Relaxed structures from a DFT study of Y on Mo's site at the 1/2⟨111⟩ edge dislocation in Mo (Im-3m)

They can include metastable forms and reference structures, such as a clean host or a free molecule. Learned potentials proposed many of the starting structures, and made any amorphous part.

The defect in the dipole's cell (Mo608Y), relaxed in PBEsol with the first 431 atoms held:
609
Lattice="39.4671 0 0 0.48 30.9928 -2.5555 0 0 7.6665" pbc="T T T"
Mo 0.737 15.525 -1.279
Mo 19.166 15.548 -1.276
Mo 3.352 15.666 -1.283
Mo 16.553 15.688 -1.271
Mo 5.978 15.79 -1.285
Mo 13.926 15.808 -1.269
Mo 8.623 15.868 -1.281
Mo 11.278 15.875 -1.274
Mo 0.596 20.058 -1.292
Mo 3.249 20.169 -1.292
Mo 16.651 20.191 -1.264
Mo 5.921 20.255 -1.288
Mo 8.605 20.305 -1.281
Mo 11.294 20.31 -1.274
Mo 13.979 20.27 -1.267
Mo 3.116 24.606 -1.279
Mo 16.776 24.633 -1.279
Mo 5.853 24.684 -1.278
Mo 8.585 24.732 -1.278
Mo 11.314 24.739 -1.277
Mo 14.043 24.704 -1.277
Mo 39.632 28.833 -1.274
Mo 2.982 28.958 -1.275
Mo 16.897 29.002 -1.282
Mo 5.782 29.067 -1.276
Mo 8.563 29.141 -1.276
Mo 14.105 29.103 -1.283
Mo 11.332 29.156 -1.281
Mo 7.921 9.15 -0.061
Mo 0.536 0.027 -0.001
Mo 17.433 0.123 -0.001
Mo 3.369 0.162 -0.002
Mo 6.193 0.287 -0.003
Mo 14.602 0.259 -0.001
Mo 8.998 0.365 -0.001
Mo 11.792 0.355 -0.001
Mo 26 4.092 0.002
Mo 28.751 4.053 -0.001
Mo 31.499 4.063 -0.003
Mo 34.255 4.121 -0.004
Mo 23.237 4.174 0.003
Mo 37.024 4.211 -0.005
Mo 0.342 4.321 -0.009
Mo 20.457 4.281 0.006
Mo 3.151 4.448 -0.015
Mo 17.654 4.41 0.012
Mo 6.005 4.602 -0.018
Mo 14.806 4.567 0.015
Mo 11.882 4.737 0
Mo 8.942 4.756 -0.001
Mo 26.061 8.509 -0.007
Mo 28.769 8.474 -0.003
Mo 31.477 8.481 0.001
Mo 34.185 8.527 0.005
Mo 23.36 8.578 -0.009
Mo 36.887 8.604 0.007
Mo 20.668 8.673 -0.008
Mo 39.581 8.703 0.005
Mo 2.783 8.817 0
Mo 17.996 8.785 -0.003
Mo 15.368 8.926 0.015
Mo 5.402 8.957 -0.021
Mo 10.372 9.237 0.008
Mo 28.786 12.909 -0.006
Mo 31.459 12.915 0.003
Mo 26.12 12.958 -0.013
Mo 34.122 12.977 0.009
Mo 23.472 13.054 -0.015
Mo 36.768 13.08 0.011
Mo 20.845 13.179 -0.012
Mo 39.395 13.207 0.009
Mo 2.541 13.349 0.006
Mo 18.233 13.32 -0.008
Mo 5.145 13.5 0.004
Mo 15.631 13.474 -0.004
Mo 7.76 13.626 0.002
Mo 13.021 13.609 -0.001
Mo 10.391 13.67 0
Mo 39.271 17.75 -0.011
Mo 2.426 17.883 -0.013
Mo 18.353 17.864 0.012
Mo 5.066 17.995 -0.012
Mo 15.719 17.981 0.014
Mo 7.724 18.072 -0.007
Mo 10.396 18.096 0.002
Mo 13.065 18.064 0.01
Mo 2.286 22.367 -0.008
Mo 15.813 22.448 0.007
Mo 4.986 22.452 -0.007
Mo 7.693 22.509 -0.004
Mo 10.401 22.529 0.001
Mo 13.109 22.507 0.004
Mo 2.124 26.756 0.004
Mo 18.688 26.756 -0.007
Mo 4.898 26.854 0.002
Mo 7.657 26.924 0.001
Mo 10.407 26.95 0
Mo 13.156 26.926 -0.003
Mo 15.914 26.857 -0.004
Mo 38.594 30.931 -0.001
Mo 12.836 9.119 0.058
Mo 4.847 6.682 1.25
Mo 7.726 6.818 1.226
Mo 22.242 2.038 1.281
Mo 36.157 2.006 1.274
Mo 38.969 2.127 1.272
Mo 19.421 2.17 1.283
Mo 2.33 2.26 1.269
Mo 16.58 2.319 1.285
Mo 5.179 2.408 1.269
Mo 8.033 2.543 1.271
Mo 13.721 2.477 1.281
Mo 10.875 2.571 1.279
Mo 25.12 6.316 1.276
Mo 27.85 6.268 1.276
Mo 30.578 6.262 1.276
Mo 33.309 6.298 1.277
Mo 22.385 6.396 1.278
Mo 36.044 6.367 1.277
Mo 19.643 6.496 1.283
Mo 38.785 6.46 1.275
Mo 2.066 6.567 1.267
Mo 16.886 6.612 1.296
Mo 14.068 6.742 1.31
Mo 11.056 6.852 1.3
Mo 27.882 10.699 1.27
Mo 30.571 10.69 1.277
Mo 33.258 10.725 1.284
Mo 22.534 10.842 1.262
Mo 25.2 10.752 1.264
Mo 35.934 10.801 1.29
Mo 38.594 10.906 1.29
Mo 1.764 11.03 1.288
Mo 19.887 10.957 1.265
Mo 17.268 11.093 1.27
Mo 4.369 11.178 1.281
Mo 14.681 11.264 1.281
Mo 6.945 11.353 1.271
Mo 12.107 11.42 1.286
Mo 9.524 11.462 1.274
Mo 35.846 15.293 1.283
Mo 22.646 15.356 1.27
Mo 38.463 15.43 1.279
Mo 20.036 15.499 1.276
Mo 1.608 15.573 1.275
Mo 17.425 15.642 1.284
Mo 4.225 15.71 1.271
Mo 6.857 15.822 1.271
Mo 14.804 15.772 1.287
Mo 9.509 15.879 1.276
Mo 12.163 15.86 1.284
Mo 1.477 20.097 1.264
Mo 4.138 20.201 1.263
Mo 14.872 20.248 1.29
Mo 17.538 20.157 1.291
Mo 6.814 20.276 1.27
Mo 9.502 20.311 1.276
Mo 12.19 20.302 1.284
Mo 1.288 24.542 1.279
Mo 4.029 24.635 1.277
Mo 17.689 24.604 1.276
Mo 6.765 24.704 1.276
Mo 9.495 24.739 1.278
Mo 12.223 24.732 1.278
Mo 14.953 24.684 1.278
Mo 1.106 28.876 1.282
Mo 3.917 28.997 1.28
Mo 17.833 28.961 1.272
Mo 6.712 29.097 1.28
Mo 12.255 29.145 1.275
Mo 15.033 29.074 1.272
Mo 9.486 29.154 1.278
Mo 37.95 4.246 2.55
Mo 1.275 4.361 2.545
Mo 4.096 4.495 2.539
Mo 6.971 4.659 2.537
Mo 26.964 8.493 2.55
Mo 21.564 8.639 2.547
Mo 24.26 8.552 2.547
Mo 6.254 9.014 2.521
Mo 8.748 9.203 2.507
Mo 27.007 12.936 2.544
Mo 24.353 13.019 2.54
Mo 21.718 13.135 2.542
Mo 19.102 13.271 2.546
Mo 0.676 17.796 2.544
Mo 3.303 17.923 2.542
Mo 5.95 18.025 2.544
Mo 0.491 22.3 2.548
Mo 3.185 22.398 2.547
Mo 5.887 22.475 2.549
Mo 1.48 0.072 2.554
Mo 18.378 0.075 2.554
Mo 4.312 0.206 2.554
Mo 15.544 0.216 2.554
Mo 7.13 0.321 2.553
Mo 12.727 0.331 2.556
Mo 9.93 0.373 2.554
Mo 24.16 4.143 2.558
Mo 26.917 4.074 2.557
Mo 29.666 4.051 2.554
Mo 32.417 4.078 2.552
Mo 35.176 4.148 2.552
Mo 21.386 4.243 2.561
Mo 18.592 4.365 2.566
Mo 15.761 4.51 2.57
Mo 12.871 4.684 2.567
Mo 9.923 4.78 2.555
Mo 29.671 8.472 2.554
Mo 32.38 8.492 2.558
Mo 35.087 8.55 2.561
Mo 37.787 8.635 2.562
Mo 1.008 8.739 2.56
Mo 18.882 8.746 2.551
Mo 3.665 8.86 2.552
Mo 16.235 8.876 2.562
Mo 13.665 9.045 2.599
Mo 11.18 9.222 2.593
Mo 29.677 12.905 2.552
Mo 32.348 12.93 2.561
Mo 35.006 13.008 2.566
Mo 37.646 13.12 2.566
Mo 0.801 13.253 2.564
Mo 3.409 13.399 2.561
Mo 16.498 13.422 2.551
Mo 6.015 13.547 2.559
Mo 13.892 13.569 2.553
Mo 8.635 13.652 2.557
Mo 11.269 13.661 2.556
Mo 19.227 17.82 2.566
Mo 16.6 17.945 2.569
Mo 13.952 18.041 2.567
Mo 8.614 18.086 2.55
Mo 11.287 18.092 2.56
Mo 16.712 22.421 2.562
Mo 8.596 22.52 2.553
Mo 11.304 22.526 2.557
Mo 14.012 22.491 2.56
Mo 39.732 26.682 2.562
Mo 3.05 26.791 2.558
Mo 16.837 26.826 2.55
Mo 5.819 26.882 2.557
Mo 8.574 26.938 2.556
Mo 11.323 26.948 2.554
Mo 14.074 26.907 2.552
Mo 39.539 30.976 2.555
Mo 37.092 2.045 3.829
Mo 20.364 2.124 3.837
Mo 0.443 2.17 3.827
Mo 3.277 2.308 3.824
Mo 17.53 2.267 3.84
Mo 14.674 2.425 3.839
Mo 6.132 2.458 3.825
Mo 8.98 2.568 3.826
Mo 11.822 2.555 3.837
Mo 26.031 6.296 3.831
Mo 28.759 6.262 3.831
Mo 31.488 6.269 3.831
Mo 34.22 6.318 3.832
Mo 23.297 6.366 3.832
Mo 36.957 6.397 3.832
Mo 0.233 6.494 3.828
Mo 20.558 6.461 3.835
Mo 2.987 6.605 3.816
Mo 17.809 6.572 3.845
Mo 5.788 6.724 3.801
Mo 8.73 6.847 3.791
Mo 26.093 10.73 3.821
Mo 28.778 10.691 3.827
Mo 31.467 10.697 3.834
Mo 34.152 10.747 3.842
Mo 23.421 10.809 3.817
Mo 36.823 10.834 3.845
Mo 20.767 10.916 3.819
Mo 39.476 10.945 3.845
Mo 18.138 11.045 3.824
Mo 2.636 11.076 3.842
Mo 5.231 11.236 3.833
Mo 15.54 11.203 3.832
Mo 7.805 11.399 3.826
Mo 12.967 11.376 3.841
Mo 10.387 11.468 3.835
Mo 36.719 15.337 3.837
Mo 20.905 15.451 3.829
Mo 39.334 15.478 3.833
Mo 2.48 15.62 3.828
Mo 18.296 15.595 3.837
Mo 15.679 15.732 3.841
Mo 5.101 15.752 3.825
Mo 7.739 15.848 3.828
Mo 13.045 15.837 3.841
Mo 10.394 15.881 3.835
Mo 2.362 20.134 3.819
Mo 18.423 20.121 3.846
Mo 5.028 20.23 3.821
Mo 15.762 20.221 3.846
Mo 7.709 20.293 3.827
Mo 10.398 20.313 3.834
Mo 13.085 20.288 3.841
Mo 2.202 24.575 3.833
Mo 4.942 24.661 3.832
Mo 7.675 24.72 3.832
Mo 10.405 24.741 3.833
Mo 13.133 24.72 3.833
Mo 15.864 24.66 3.832
Mo 2.045 28.918 3.836
Mo 18.771 28.919 3.827
Mo 4.851 29.034 3.835
Mo 15.964 29.04 3.828
Mo 7.638 29.122 3.835
Mo 13.179 29.128 3.829
Mo 10.409 29.159 3.832
Mo 15.018 6.695 3.86
Mo 12.106 6.833 3.881
Mo 19.324 0.027 5.11
Mo 2.425 0.117 5.11
Mo 5.254 0.248 5.109
Mo 16.488 0.17 5.109
Mo 8.065 0.348 5.109
Mo 13.663 0.298 5.111
Mo 10.86 0.369 5.109
Mo 25.081 4.116 5.113
Mo 27.834 4.061 5.111
Mo 30.582 4.054 5.108
Mo 33.335 4.097 5.107
Mo 22.313 4.207 5.115
Mo 36.099 4.179 5.106
Mo 19.526 4.322 5.119
Mo 38.878 4.283 5.103
Mo 2.211 4.403 5.099
Mo 5.047 4.546 5.093
Mo 16.71 4.458 5.126
Mo 13.843 4.626 5.127
Mo 7.948 4.712 5.099
Mo 10.895 4.772 5.108
Mo 25.16 8.528 5.103
Mo 27.866 8.482 5.106
Mo 30.574 8.474 5.11
Mo 33.283 8.508 5.114
Mo 22.462 8.607 5.102
Mo 35.988 8.576 5.117
Mo 19.774 8.708 5.104
Mo 38.685 8.668 5.117
Mo 1.898 8.776 5.114
Mo 17.114 8.829 5.112
Mo 4.54 8.907 5.101
Mo 14.512 8.981 5.139
Mo 7.095 9.082 5.061
Mo 9.574 9.234 5.087
Mo 27.895 12.919 5.101
Mo 30.568 12.907 5.111
Mo 25.235 12.986 5.096
Mo 33.236 12.951 5.118
Mo 35.888 13.042 5.121
Mo 22.594 13.093 5.096
Mo 19.972 13.224 5.099
Mo 38.521 13.163 5.121
Mo 1.672 13.3 5.119
Mo 4.277 13.45 5.115
Mo 17.365 13.37 5.104
Mo 14.762 13.523 5.107
Mo 6.886 13.59 5.114
Mo 12.146 13.64 5.111
Mo 9.513 13.667 5.112
Mo 38.4 17.703 5.101
Mo 1.55 17.84 5.099
Mo 20.099 17.774 5.12
Mo 17.478 17.906 5.124
Mo 4.184 17.96 5.098
Mo 14.837 18.013 5.123
Mo 6.836 18.051 5.101
Mo 9.504 18.094 5.109
Mo 12.177 18.081 5.118
Mo 1.388 22.334 5.103
Mo 4.085 22.426 5.103
Mo 17.611 22.392 5.118
Mo 6.79 22.494 5.105
Mo 9.499 22.527 5.11
Mo 12.207 22.519 5.113
Mo 14.913 22.471 5.117
Mo 1.196 26.72 5.116
Mo 3.974 26.824 5.113
Mo 17.761 26.792 5.105
Mo 6.739 26.905 5.112
Mo 9.491 26.947 5.111
Mo 12.239 26.94 5.108
Mo 14.993 26.884 5.107
Mo 37.65 30.886 5.111
Mo 20.75 30.972 5.11
Mo 12.011 9.179 5.168
Mo 6.746 6.771 6.35
Mo 35.223 1.969 6.385
Mo 21.304 2.08 6.392
Mo 38.03 2.085 6.383
Mo 1.385 2.214 6.382
Mo 18.477 2.218 6.394
Mo 4.227 2.357 6.38
Mo 15.628 2.372 6.396
Mo 7.084 2.505 6.384
Mo 12.77 2.521 6.391
Mo 9.927 2.575 6.386
Mo 24.209 6.34 6.387
Mo 26.94 6.28 6.386
Mo 29.668 6.26 6.387
Mo 32.398 6.281 6.387
Mo 35.132 6.341 6.387
Mo 21.472 6.427 6.389
Mo 37.871 6.428 6.387
Mo 1.149 6.53 6.381
Mo 18.727 6.533 6.397
Mo 3.913 6.644 6.367
Mo 15.956 6.653 6.412
Mo 13.098 6.794 6.433
Mo 9.837 6.851 6.375
Mo 26.987 10.712 6.378
Mo 29.674 10.688 6.385
Mo 32.363 10.709 6.392
Mo 24.31 10.779 6.374
Mo 35.044 10.772 6.399
Mo 21.649 10.878 6.373
Mo 37.71 10.868 6.401
Mo 0.888 10.987 6.401
Mo 19.011 11 6.377
Mo 3.505 11.125 6.396
Mo 16.403 11.146 6.383
Mo 6.089 11.297 6.385
Mo 13.826 11.325 6.396
Mo 8.665 11.438 6.381
Mo 11.248 11.452 6.396
Mo 21.775 15.403 6.383
Mo 37.592 15.383 6.391
Mo 27.916 24.128 -1.416
Mo 29.675 19.496 -1.282
Mo 27.072 19.58 -1.297
Mo 32.261 19.606 -1.27
Mo 24.516 19.785 -1.278
Mo 34.834 19.779 -1.284
Mo 21.922 19.949 -1.27
Mo 37.433 19.927 -1.291
Mo 19.302 20.083 -1.265
Mo 31.48 24.174 -1.254
Mo 25.035 24.301 -1.302
Mo 34.334 24.287 -1.259
Mo 22.257 24.426 -1.289
Mo 37.101 24.398 -1.266
Mo 0.378 24.506 -1.276
Mo 19.513 24.539 -1.282
Mo 28.251 28.446 -1.289
Mo 31.113 28.439 -1.266
Mo 25.401 28.576 -1.288
Mo 33.973 28.573 -1.265
Mo 22.539 28.736 -1.288
Mo 36.814 28.706 -1.269
Mo 19.711 28.874 -1.284
Mo 28.853 21.621 -0.066
Mo 28.799 17.315 -0.004
Mo 31.439 17.341 -0.005
Mo 26.165 17.407 -0.003
Mo 34.058 17.459 -0.005
Mo 23.563 17.568 0.002
Mo 36.661 17.607 -0.009
Mo 20.964 17.725 0.008
Mo 31.297 21.81 0.045
Mo 26.39 21.945 -0.032
Mo 33.801 22.002 0.013
Mo 23.823 22.113 -0.009
Mo 36.404 22.144 -0.001
Mo 21.182 22.253 0.006
Mo 39.065 22.261 -0.007
Mo 18.505 22.36 0.006
Mo 27.197 26.306 -0.025
Mo 30.249 26.326 -0.05
Mo 33.163 26.38 0.023
Mo 24.295 26.5 -0.023
Mo 36.005 26.521 0.017
Mo 21.481 26.635 -0.01
Mo 38.808 26.643 0.007
Mo 30.148 30.63 0.002
Mo 27.351 30.665 -0.001
Mo 32.95 30.693 0
Mo 24.528 30.785 0
Mo 35.773 30.81 0.001
Mo 21.696 30.925 -0.001
Mo 25.954 24.248 1.233
Mo 25.043 1.923 1.279
Mo 27.821 1.857 1.28
Mo 30.586 1.852 1.277
Mo 33.366 1.914 1.277
Mo 27.907 15.129 1.269
Mo 30.568 15.115 1.277
Mo 25.263 15.218 1.265
Mo 33.218 15.179 1.284
Mo 27.933 19.524 1.265
Mo 30.55 19.503 1.283
Mo 25.37 19.716 1.268
Mo 33.117 19.663 1.283
Mo 35.696 19.832 1.268
Mo 22.791 19.899 1.284
Mo 20.179 20.041 1.289
Mo 38.306 19.973 1.264
Y 29.204 24.064 1.277
Mo 32.476 24.205 1.328
Mo 35.252 24.325 1.299
Mo 23.187 24.386 1.26
Mo 38.017 24.434 1.284
Mo 20.425 24.504 1.272
Mo 29.212 28.435 1.279
Mo 26.346 28.526 1.261
Mo 32.074 28.487 1.296
Mo 34.921 28.618 1.289
Mo 23.494 28.682 1.268
Mo 20.651 28.83 1.27
Mo 37.757 28.75 1.285
Mo 34.926 17.508 2.55
Mo 37.529 17.656 2.546
Mo 27.193 21.846 2.509
Mo 24.681 22.062 2.545
Mo 37.286 22.186 2.549
Mo 25.257 26.433 2.536
Mo 22.417 26.59 2.54
Mo 19.615 26.719 2.548
Mo 29.68 17.309 2.552
Mo 27.042 17.368 2.553
Mo 32.318 17.371 2.551
Mo 24.43 17.514 2.556
Mo 21.832 17.674 2.561
Mo 29.643 21.61 2.603
Mo 32.101 21.894 2.589
Mo 34.652 22.052 2.566
Mo 22.066 22.212 2.557
Mo 19.4 22.326 2.562
Mo 28.163 26.34 2.605
Mo 31.222 26.275 2.585
Mo 34.126 26.441 2.581
Mo 36.942 26.563 2.567
Mo 28.284 30.641 2.554
Mo 31.08 30.642 2.558
Mo 25.476 30.737 2.556
Mo 33.893 30.732 2.556
Mo 36.715 30.85 2.556
Mo 22.641 30.878 2.555
Mo 28.742 1.846 3.834
Mo 25.97 1.896 3.837
Mo 31.511 1.866 3.831
Mo 34.293 1.941 3.832
Mo 23.179 1.997 3.835
Mo 28.794 15.112 3.826
Mo 31.452 15.131 3.837
Mo 26.141 15.182 3.82
Mo 34.096 15.213 3.839
Mo 23.514 15.304 3.823
Mo 28.809 19.502 3.832
Mo 31.412 19.546 3.846
Mo 26.227 19.653 3.821
Mo 33.972 19.725 3.83
Mo 23.654 19.843 3.836
Mo 36.564 19.881 3.823
Mo 21.053 19.996 3.844
Mo 39.182 20.016 3.819
Mo 26.935 24.206 3.813
Mo 24.101 24.344 3.818
Mo 36.184 24.36 3.847
Mo 21.341 24.466 3.823
Mo 38.93 24.471 3.837
Mo 18.599 24.572 3.831
Mo 30.172 28.431 3.846
Mo 27.309 28.466 3.823
Mo 33.018 28.527 3.844
Mo 24.443 28.631 3.822
Mo 35.873 28.665 3.844
Mo 21.596 28.783 3.825
Mo 38.697 28.792 3.839
Mo 33.395 24.251 3.863
Mo 30.49 24.107 3.979
Mo 28.027 21.784 5.048
Mo 27.918 17.334 5.11
Mo 30.561 17.317 5.105
Mo 33.19 17.412 5.108
Mo 25.296 17.457 5.108
Mo 22.699 17.623 5.116
Mo 35.793 17.559 5.103
Mo 32.952 21.945 5.133
Mo 25.534 22.002 5.092
Mo 35.529 22.1 5.111
Mo 22.944 22.166 5.112
Mo 38.174 22.223 5.105
Mo 20.292 22.29 5.116
Mo 29.206 26.208 5.111
Mo 32.212 26.338 5.125
Mo 26.206 26.382 5.099
Mo 23.357 26.545 5.096
Mo 35.065 26.481 5.128
Mo 37.878 26.603 5.122
Mo 20.545 26.678 5.101
Mo 29.217 30.626 5.112
Mo 26.41 30.708 5.113
Mo 32.019 30.675 5.11
Mo 23.586 30.83 5.11
Mo 34.831 30.768 5.113
Mo 30.468 21.748 5.161
Mo 29.662 1.846 6.387
Mo 26.897 1.872 6.391
Mo 32.435 1.883 6.388
Mo 24.109 1.962 6.391
Mo 29.68 15.108 6.387
Mo 27.024 15.153 6.377
Mo 32.337 15.151 6.394
Mo 24.387 15.259 6.377
Mo 34.972 15.253 6.394
